Relaxed structures: F-43m CuI(110) on C2/m As2Te3(201)

6 cells of CuI(110) on 3 of As2Te3(201), with [001] along [010]; the film is strained by +1.5% and +0.8% in the plane and −0.8% along its normal. The learned potential PET-MAD placed the film on the substrate, for up to three pairs of terminations. DFT then relaxed up to 6 Å on each side of the interface, with the rest of the substrate held and the rest of the film rigid, and the same atoms of each slab alone.

The interface (48 As, 54 Cu, 54 I and 72 Te atoms), relaxed in r2SCAN+rVV10:
228
Lattice="-12.0649 0 0 -6.0325 -12.8839 0 0 0 53.76" pbc="T T F"
Te -14.069 -12.171 6.551
Te -10.047 -12.171 6.551
Te -6.025 -12.171 6.551
Te -16.081 -8.785 7.109
Te -12.059 -8.785 7.109
Te -8.037 -8.785 7.109
Te -14.081 -5.152 7.809
Te -10.06 -5.152 7.809
Te -6.038 -5.152 7.809
As -12.053 -1.547 7.854
As -8.032 -1.547 7.854
As -4.01 -1.547 7.854
As -16.088 -11.185 8.394
As -12.067 -11.185 8.394
As -8.045 -11.185 8.394
As -14.078 -8.048 8.99
As -10.057 -8.048 8.99
As -6.035 -8.048 8.99
As -12.061 -4.759 9.591
As -8.04 -4.759 9.591
As -4.018 -4.759 9.591
Te -10.043 -1.137 9.597
Te -6.021 -1.137 9.597
Te -2 -1.137 9.597
Te -14.07 -10.426 10.285
Te -10.048 -10.426 10.285
Te -6.026 -10.426 10.285
Te -12.059 -7.056 10.878
Te -8.038 -7.056 10.878
Te -4.016 -7.056 10.878
Te -10.054 -3.829 12.198
Te -6.032 -3.829 12.198
Te -2.011 -3.829 12.198
Te -12.065 -0.462 12.841
Te -8.043 -0.462 12.841
Te -4.022 -0.462 12.841
As -14.076 -6.161 13.436
As -10.054 -6.161 13.436
As -6.032 -6.161 13.436
Te -16.087 -9.829 13.582
Te -12.065 -9.829 13.582
Te -8.043 -9.829 13.582
As -12.065 -2.903 14.118
As -8.043 -2.903 14.118
As -4.022 -2.903 14.118
As -16.087 -12.614 14.69
As -12.065 -12.614 14.69
As -8.043 -12.614 14.69
Te -12.065 -5.688 15.227
Te -8.043 -5.688 15.227
Te -4.022 -5.688 15.227
As -14.076 -9.356 15.372
As -10.054 -9.356 15.372
As -6.032 -9.356 15.372
Te -10.054 -2.171 15.968
Te -6.032 -2.171 15.968
Te -2.011 -2.171 15.968
Te -14.076 -11.688 16.611
Te -10.054 -11.688 16.611
Te -6.032 -11.688 16.611
Te -12.065 -8.456 17.878
Te -8.043 -8.456 17.878
Te -4.022 -8.456 17.878
Te -14.076 -5.089 18.521
Te -10.054 -5.089 18.521
Te -6.032 -5.089 18.521
As -16.087 -10.788 19.117
As -12.065 -10.788 19.117
As -8.043 -10.788 19.117
Te -12.065 -1.572 19.262
Te -8.043 -1.572 19.262
Te -4.022 -1.572 19.262
As -14.076 -7.53 19.799
As -10.054 -7.53 19.799
As -6.032 -7.53 19.799
As -12.065 -4.357 20.371
As -8.043 -4.357 20.371
As -4.022 -4.357 20.371
Te -14.076 -10.315 20.908
Te -10.054 -10.315 20.908
Te -6.032 -10.315 20.908
As -10.054 -1.099 21.053
As -6.032 -1.099 21.053
As -2.011 -1.099 21.053
Te -12.065 -6.798 21.649
Te -8.043 -6.798 21.649
Te -4.022 -6.798 21.649
Te -10.054 -3.431 22.292
Te -6.032 -3.431 22.292
Te -2.011 -3.431 22.292
Te -12.058 -0.223 23.612
Te -8.003 -0.161 23.619
Te -4.027 -0.205 23.593
Te -16.175 -9.734 24.231
Te -12.002 -9.746 24.249
Te -8.052 -9.708 24.297
Te -14.149 -6.284 24.69
Te -9.998 -6.306 24.829
As -8.038 -2.532 24.795
As -4.012 -2.529 24.83
Te -6.117 -6.221 24.948
As -12.064 -2.542 24.869
As -12.081 -12.172 25.542
As -7.997 -12.179 25.535
As -16.07 -12.169 25.551
As -6 -9.058 26.061
As -14.009 -8.986 26.061
As -10.046 -8.973 26.242
As -12.129 -5.666 26.365
As -3.982 -5.703 26.541
Te -10.024 -2.089 26.616
Te -6.048 -2.13 26.589
Te -2.014 -2.091 26.645
As -8.12 -5.705 26.693
Te -6.022 -11.463 27.34
Te -14.064 -11.371 27.399
Te -9.983 -11.452 27.472
Te -12.178 -7.837 27.81
Te -3.916 -7.913 27.912
Te -8.179 -7.875 28.175
Cu -10.239 -11.71 30.064
Cu -9.842 -7.388 30.062
I -11.384 -5.236 30.24
I -5.606 -5.186 30.236
I -11.46 -1.005 30.24
I -5.564 -1.002 30.245
Cu -4.272 -7.411 30.415
I -5.556 -9.683 30.629
I -11.386 -9.511 30.646
Cu -4.476 -3.113 31.124
Cu -10.469 -3.11 31.179
Cu -16.865 -11.887 31.728
I -8.603 -11.732 32.298
I -14.559 -7.304 32.329
Cu -12.934 -5.221 32.307
I -14.395 -11.685 32.431
I -8.514 -7.349 32.428
Cu -6.943 -5.296 32.429
I -2.323 -3.034 32.412
Cu -6.884 -0.952 32.448
Cu -0.788 -0.707 32.373
I -8.371 -3.088 32.532
Cu -7.194 -9.566 32.606
Cu -13.11 -9.421 32.561
Cu -16.094 -11.668 34.369
Cu -3.964 -3.103 34.421
Cu -10.028 -11.667 34.474
Cu -10.049 -7.365 34.505
Cu -3.979 -7.382 34.468
I -11.548 -5.239 34.519
I -5.457 -5.235 34.544
Cu -10.066 -3.112 34.483
I -11.505 -9.518 34.596
I -5.487 -9.517 34.581
I -5.437 -0.953 34.574
I -11.51 -0.938 34.559
I -14.563 -11.673 36.617
I -8.531 -11.673 36.617
Cu -13.085 -9.526 36.618
Cu -7.052 -9.526 36.618
I -14.563 -7.378 36.617
I -8.531 -7.378 36.617
Cu -13.085 -5.231 36.618
Cu -7.052 -5.231 36.618
I -8.531 -3.084 36.617
I -2.498 -3.084 36.617
Cu -7.052 -0.936 36.618
Cu -1.02 -0.936 36.618
Cu -16.101 -11.673 38.717
Cu -10.069 -11.673 38.717
I -11.547 -9.526 38.717
I -5.515 -9.526 38.717
Cu -10.069 -7.378 38.717
Cu -4.036 -7.378 38.717
I -11.547 -5.231 38.717
I -5.515 -5.231 38.717
Cu -10.069 -3.084 38.717
Cu -4.036 -3.084 38.717
I -11.547 -0.936 38.717
I -5.515 -0.936 38.717
I -14.563 -11.673 40.816
I -8.531 -11.673 40.816
Cu -13.085 -9.526 40.816
Cu -7.052 -9.526 40.816
I -14.563 -7.378 40.816
I -8.531 -7.378 40.816
Cu -13.085 -5.231 40.816
Cu -7.052 -5.231 40.816
I -8.531 -3.084 40.816
I -2.498 -3.084 40.816
Cu -7.052 -0.936 40.816
Cu -1.02 -0.936 40.816
I -11.485 -9.521 42.855
I -5.453 -9.521 42.855
I -11.486 -5.226 42.855
I -5.453 -5.226 42.855
I -11.485 -0.932 42.855
I -5.453 -0.932 42.855
Cu -16.061 -11.669 43.016
Cu -10.028 -11.669 43.016
Cu -10.028 -7.374 43.016
Cu -3.996 -7.374 43.016
Cu -10.028 -3.08 43.016
Cu -3.996 -3.08 43.016
I -14.4 -11.669 44.97
I -8.367 -11.669 44.97
I -14.4 -7.374 44.97
I -8.367 -7.374 44.97
I -8.367 -3.079 44.97
I -2.335 -3.079 44.97
Cu -12.816 -9.524 45.083
Cu -6.783 -9.524 45.083
Cu -12.816 -5.23 45.083
Cu -6.783 -5.23 45.083
Cu -6.783 -0.935 45.083
Cu -0.751 -0.935 45.083
Cu -16.73 -11.668 46.042
Cu -10.698 -11.668 46.042
Cu -10.698 -7.373 46.042
Cu -4.665 -7.373 46.042
Cu -10.698 -3.078 46.042
Cu -4.665 -3.078 46.042
I -11.438 -9.52 47.214
I -5.405 -9.52 47.214
I -11.438 -5.226 47.214
I -5.405 -5.226 47.214
I -11.438 -0.931 47.214
I -5.405 -0.931 47.214

The strained slab of F-43m CuI(110) alone (54 Cu and 54 I atoms), relaxed in r2SCAN+rVV10:
108
Lattice="-12.0649 0 0 -6.0325 -12.8839 0 0 0 30.24" pbc="T T F"
I -11.366 -9.755 6.67
I -5.326 -9.773 6.66
I -11.362 -5.479 6.665
I -5.333 -5.458 6.661
I -11.364 -1.164 6.66
I -5.333 -1.176 6.663
Cu -16.715 -11.945 7.938
Cu -10.681 -11.944 7.9
Cu -10.692 -7.649 7.949
Cu -4.643 -7.647 7.876
Cu -4.654 -3.35 7.93
Cu -10.683 -3.349 7.881
Cu -12.733 -9.217 8.733
Cu -6.689 -9.225 8.72
Cu -12.727 -4.933 8.725
Cu -6.699 -4.929 8.727
Cu -6.704 -0.655 8.727
Cu -0.667 -0.64 8.726
I -14.335 -11.519 8.837
I -8.312 -11.518 8.833
I -14.352 -7.221 8.837
I -8.301 -7.221 8.83
I -8.32 -2.93 8.834
I -2.273 -2.927 8.833
Cu -16.065 -11.711 10.699
Cu -10.03 -11.713 10.707
Cu -10.032 -7.417 10.692
Cu -3.998 -7.416 10.72
Cu -10.031 -3.119 10.718
Cu -3.998 -3.123 10.7
I -11.467 -9.538 10.977
I -5.437 -9.538 10.973
I -11.469 -5.244 10.974
I -5.437 -5.242 10.974
I -11.47 -0.948 10.974
I -5.437 -0.949 10.974
I -14.584 -11.682 12.983
I -8.551 -11.682 12.983
Cu -13.105 -9.535 12.984
Cu -7.073 -9.535 12.984
I -14.584 -7.388 12.983
I -8.551 -7.388 12.983
Cu -13.105 -5.241 12.984
Cu -7.073 -5.241 12.984
I -8.551 -3.093 12.983
I -2.519 -3.093 12.983
Cu -7.073 -0.946 12.984
Cu -1.04 -0.946 12.984
Cu -16.121 -11.682 15.083
Cu -10.089 -11.682 15.083
I -11.567 -9.535 15.083
I -5.535 -9.535 15.083
Cu -10.089 -7.388 15.083
Cu -4.056 -7.388 15.083
I -11.567 -5.24 15.083
I -5.535 -5.24 15.083
Cu -10.089 -3.093 15.083
Cu -4.056 -3.093 15.083
I -11.567 -0.946 15.083
I -5.535 -0.946 15.083
I -14.584 -11.682 17.182
I -8.551 -11.682 17.182
Cu -13.105 -9.535 17.182
Cu -7.073 -9.535 17.182
I -14.584 -7.388 17.182
I -8.551 -7.388 17.182
Cu -13.105 -5.241 17.182
Cu -7.073 -5.241 17.182
I -8.551 -3.093 17.182
I -2.519 -3.093 17.182
Cu -7.073 -0.946 17.182
Cu -1.04 -0.946 17.182
I -11.506 -9.53 19.221
I -5.473 -9.53 19.221
I -11.506 -5.236 19.221
I -5.473 -5.236 19.221
I -11.506 -0.941 19.221
I -5.473 -0.941 19.221
Cu -16.081 -11.678 19.381
Cu -10.048 -11.678 19.381
Cu -10.048 -7.384 19.381
Cu -4.016 -7.384 19.381
Cu -10.048 -3.089 19.381
Cu -4.016 -3.089 19.381
I -14.42 -11.678 21.336
I -8.387 -11.678 21.336
I -14.42 -7.383 21.336
I -8.387 -7.383 21.336
I -8.387 -3.089 21.336
I -2.355 -3.089 21.336
Cu -12.836 -9.534 21.448
Cu -6.803 -9.534 21.448
Cu -12.836 -5.239 21.448
Cu -6.803 -5.239 21.448
Cu -6.803 -0.944 21.448
Cu -0.771 -0.944 21.448
Cu -16.751 -11.677 22.408
Cu -10.718 -11.677 22.408
Cu -10.718 -7.382 22.408
Cu -4.686 -7.382 22.408
Cu -10.718 -3.088 22.408
Cu -4.686 -3.088 22.408
I -11.458 -9.53 23.58
I -5.426 -9.53 23.58
I -11.458 -5.235 23.58
I -5.426 -5.235 23.58
I -11.458 -0.94 23.58
I -5.426 -0.94 23.58
